Relaxed structures from a DFT study of OH on S's site in free-standing monolayer 1T-HfS2

They can include metastable forms and reference structures, such as a clean host or a free molecule. Learned potentials proposed many of the starting structures, and made any amorphous part.

A slab (HHf36OS71, charge +1), relaxed in rev-vdW-DF2:
109
Lattice="21.7761 0 0 -10.888 18.8586 0 0 0 19" pbc="T T F"
S 1.842 1.032 7.835
S 19.936 1.031 7.833
S 0.002 4.221 7.832
S 3.675 4.217 7.928
S 18.102 4.217 7.928
S 10.888 16.711 7.931
S 5.473 1.065 7.981
S 9.081 1.062 8.041
S 12.696 1.062 8.041
S 16.304 1.065 7.98
S 7.268 4.204 8.049
S 14.509 4.203 8.048
S -1.844 7.35 7.981
S 1.845 7.35 7.981
S 5.46 7.334 8.049
S 16.317 7.335 8.048
S -3.645 10.476 8.042
S 0 10.482 8.02
S 3.646 10.476 8.042
S -5.453 13.606 8.042
S -1.818 13.618 8.037
S 1.819 13.618 8.036
S 5.453 13.607 8.042
S 9.081 13.606 8.05
S 12.696 13.607 8.05
S -7.26 16.729 7.982
S 7.261 16.729 7.982
S -3.625 16.76 8.02
S 0 16.767 8.036
S 3.626 16.76 8.019
S 10.889 4.204 8.071
S 9.08 7.337 8.089
S 12.697 7.337 8.089
S 7.271 10.47 8.072
S 10.889 10.47 8.09
S 14.506 10.471 8.072
Hf 1.855 3.167 9.21
Hf 19.922 3.165 9.209
Hf 10.89 18.814 9.214
Hf 3.633 -0.001 9.353
Hf 18.144 0 9.351
Hf 0.001 6.289 9.351
Hf 10.889 -0.002 9.488
Hf 5.46 3.136 9.464
Hf 9.079 3.144 9.507
Hf 12.698 3.143 9.508
Hf 16.317 3.138 9.461
Hf -3.631 6.301 9.463
Hf 3.634 6.303 9.464
Hf 7.261 6.286 9.522
Hf 10.889 6.288 9.544
Hf 14.517 6.287 9.522
Hf -5.446 9.433 9.508
Hf -1.81 9.434 9.462
Hf 1.811 9.434 9.462
Hf 5.448 9.434 9.508
Hf 9.076 9.428 9.544
Hf 12.701 9.428 9.544
Hf -7.256 12.568 9.509
Hf -3.628 12.573 9.489
Hf 0 12.574 9.482
Hf 3.628 12.573 9.489
Hf 7.258 12.568 9.508
Hf 10.888 12.571 9.524
Hf -9.061 15.704 9.464
Hf -5.437 15.716 9.463
Hf -1.812 15.714 9.481
Hf 1.813 15.714 9.481
Hf 5.438 15.716 9.463
Hf 9.061 15.706 9.465
Hf -3.626 18.852 9.462
Hf 3.628 18.852 9.462
O 0 2.095 10.189
S 3.516 2.106 10.799
S 18.263 2.106 10.798
S -1.766 5.133 10.797
S 1.766 5.133 10.799
S -9.139 17.905 10.8
S 9.14 17.905 10.8
S 7.224 2.088 10.927
S 14.553 2.088 10.926
S 5.406 5.216 10.923
S 16.37 5.216 10.922
S 0.001 8.325 10.874
S -3.605 8.355 10.927
S 3.606 8.355 10.927
S -1.81 11.511 10.927
S 1.811 11.511 10.927
S -7.269 14.701 10.928
S -3.638 14.678 10.927
S 0.001 14.668 10.931
S 3.639 14.678 10.927
S 7.27 14.701 10.928
S 10.889 14.711 10.925
S -5.491 17.838 10.875
S -1.828 17.814 10.927
S 1.829 17.814 10.926
S 5.492 17.839 10.874
S 10.888 2.088 10.952
S 9.062 5.226 10.973
S 12.715 5.226 10.973
S 7.243 8.377 10.973
S 10.889 8.381 10.994
S 14.534 8.377 10.973
S -5.437 11.528 10.953
S 5.438 11.528 10.953
S 9.069 11.54 10.974
S 12.708 11.54 10.974
H -0.002 2.097 11.168

A slab (HHf36OS71, net moment 1 μB), relaxed in rev-vdW-DF2:
109
Lattice="21.7761 0 0 -10.888 18.8586 0 0 0 19" pbc="T T F"
S 1.844 1.032 7.834
S 19.933 1.031 7.832
S 0.001 4.224 7.834
S 3.671 4.215 7.916
S 18.105 4.215 7.913
S 10.888 16.714 7.916
S 5.471 1.063 7.976
S 9.08 1.06 8.035
S 12.696 1.06 8.034
S 16.305 1.063 7.975
S 7.267 4.203 8.039
S 14.509 4.203 8.038
S 5.458 7.336 8.039
S 16.317 7.336 8.038
S -1.841 7.351 7.976
S 1.842 7.351 7.976
S -3.643 10.478 8.036
S 0 10.482 8.011
S 3.643 10.477 8.037
S -5.451 13.608 8.037
S -1.818 13.618 8.033
S 1.818 13.618 8.034
S 5.451 13.608 8.036
S 9.08 13.607 8.04
S 12.697 13.607 8.04
S -7.257 16.732 7.979
S 7.258 16.731 7.978
S -3.625 16.761 8.011
S 0 16.767 8.033
S 3.625 16.761 8.01
S 10.888 4.202 8.052
S 9.078 7.337 8.074
S 12.698 7.337 8.074
S 7.268 10.472 8.054
S 10.888 10.472 8.076
S 14.508 10.472 8.053
Hf 1.855 3.167 9.213
Hf 19.921 3.166 9.211
Hf 10.888 18.813 9.213
Hf 3.631 -0.001 9.356
Hf 18.145 0 9.354
Hf 0 6.288 9.354
Hf 10.888 -0.001 9.483
Hf 5.459 3.138 9.456
Hf 9.078 3.145 9.498
Hf 12.698 3.144 9.498
Hf 16.316 3.138 9.453
Hf -3.632 6.301 9.455
Hf 3.633 6.302 9.456
Hf 7.26 6.287 9.51
Hf 10.888 6.289 9.529
Hf 14.516 6.287 9.509
Hf -5.448 9.433 9.498
Hf -1.812 9.432 9.46
Hf 1.812 9.432 9.46
Hf 5.448 9.433 9.5
Hf 9.075 9.428 9.53
Hf 12.7 9.428 9.529
Hf -7.257 12.568 9.501
Hf -3.629 12.573 9.486
Hf 0 12.574 9.48
Hf 3.629 12.573 9.485
Hf 7.257 12.568 9.5
Hf 10.888 12.571 9.512
Hf -9.062 15.705 9.457
Hf -5.44 15.716 9.461
Hf -1.814 15.715 9.479
Hf 1.814 15.715 9.479
Hf 5.44 15.716 9.46
Hf 9.061 15.706 9.457
Hf -3.628 18.855 9.46
Hf 3.628 18.855 9.459
O 0.001 2.099 10.19
S 3.518 2.107 10.799
S 18.259 2.107 10.797
S -1.769 5.135 10.798
S 1.768 5.136 10.799
S -9.14 17.903 10.8
S 9.139 17.903 10.799
S 7.224 2.091 10.929
S 10.888 2.089 10.945
S 14.552 2.091 10.928
S 5.409 5.218 10.917
S 16.366 5.218 10.915
S 0 8.327 10.874
S -3.608 8.354 10.929
S 3.608 8.354 10.93
S -5.439 11.527 10.947
S -1.812 11.511 10.925
S 1.812 11.511 10.926
S 5.438 11.527 10.947
S -7.272 14.7 10.931
S -3.639 14.677 10.925
S 0 14.668 10.935
S 3.639 14.677 10.925
S 7.272 14.7 10.931
S 10.888 14.708 10.917
S -5.491 17.838 10.875
S -1.827 17.816 10.925
S 1.827 17.815 10.924
S 5.491 17.839 10.874
S 9.062 5.228 10.962
S 12.714 5.228 10.962
S 7.244 8.377 10.963
S 10.888 8.381 10.988
S 14.531 8.377 10.962
S 9.07 11.539 10.964
S 12.706 11.539 10.964
H -0.002 2.096 11.168

A slab (HHf36OS71, charge -1), relaxed in rev-vdW-DF2:
109
Lattice="21.7761 0 0 -10.888 18.8586 0 0 0 19" pbc="T T F"
S 1.885 1.007 7.591
S 5.476 1.045 7.702
S 9.086 1.044 7.748
S 3.611 4.182 7.693
S 7.262 4.189 7.724
S 5.431 7.328 7.735
S 9.076 7.333 7.737
S 7.254 10.48 7.74
S 10.89 10.476 7.737
S -5.434 13.611 7.748
S 9.072 13.634 7.734
S 12.706 13.619 7.724
S -7.24 16.737 7.702
S -3.618 16.757 7.745
S 10.886 16.784 7.693
S 12.708 1.045 7.774
S 16.313 1.057 7.77
S 19.895 1.099 7.79
S -0.078 4.222 7.789
S 10.894 4.184 7.754
S 14.536 4.18 7.788
S -1.832 7.346 7.77
S 1.801 7.344 7.755
S 12.717 7.326 7.757
S 16.351 7.324 7.788
S -3.624 10.474 7.774
S -0.011 10.478 7.772
S 3.622 10.481 7.754
S 14.526 10.475 7.754
S -1.812 13.616 7.766
S 1.81 13.623 7.766
S 5.437 13.624 7.754
S 0.005 16.763 7.766
S 3.623 16.772 7.772
S 7.243 16.77 7.755
S 18.245 4.134 7.921
Hf 0.019 0.098 9.109
Hf 1.739 3.078 9.109
Hf 5.42 3.142 9.144
Hf -9.084 15.737 9.144
Hf -7.255 18.856 9.112
Hf 7.262 0.001 9.19
Hf 10.895 0.004 9.217
Hf 14.532 0.009 9.244
Hf 18.161 0.037 9.21
Hf 9.076 3.143 9.193
Hf 12.729 3.14 9.22
Hf -0.025 6.256 9.21
Hf 3.599 6.255 9.174
Hf 7.246 6.281 9.173
Hf 10.891 6.282 9.191
Hf 14.536 6.276 9.227
Hf -5.428 9.408 9.22
Hf -1.815 9.412 9.244
Hf 1.803 9.413 9.211
Hf 5.433 9.423 9.186
Hf 9.072 9.43 9.183
Hf 12.708 9.429 9.191
Hf -7.257 12.57 9.193
Hf -3.629 12.564 9.217
Hf 0.003 12.565 9.222
Hf 3.631 12.572 9.207
Hf 7.259 12.585 9.186
Hf 10.886 12.586 9.173
Hf -5.443 15.712 9.19
Hf -1.811 15.713 9.208
Hf 1.822 15.716 9.222
Hf 5.452 15.734 9.211
Hf 9.085 15.758 9.173
Hf 16.392 3.139 9.252
Hf -3.596 6.237 9.252
Hf -1.675 3.063 9.585
O 0.146 2.011 9.885
S 3.588 2.083 10.575
S 7.233 2.102 10.621
S 1.818 5.156 10.619
S 5.435 5.22 10.615
S 9.062 5.242 10.635
S 3.634 8.356 10.637
S 7.257 8.375 10.629
S 10.882 8.385 10.637
S 5.454 11.519 10.643
S 9.078 11.53 10.629
S 12.694 11.533 10.635
S -7.277 14.686 10.621
S 7.283 14.676 10.637
S 10.9 14.685 10.615
S -5.461 17.821 10.612
S 9.146 17.849 10.619
S -9.084 17.853 10.575
S 10.872 2.1 10.657
S 14.495 2.091 10.69
S 12.69 5.244 10.661
S 16.319 5.246 10.704
S -3.637 8.403 10.69
S 0.015 8.396 10.673
S 14.506 8.39 10.661
S -5.456 11.537 10.657
S -1.817 11.536 10.673
S 1.823 11.525 10.661
S -3.637 14.675 10.654
S -0.004 14.67 10.665
S 3.633 14.661 10.661
S -1.825 17.814 10.654
S 1.804 17.807 10.673
S 5.439 17.791 10.673
S 18.042 1.997 10.761
S -1.782 5.379 10.761
H -1.512 2.969 11.409
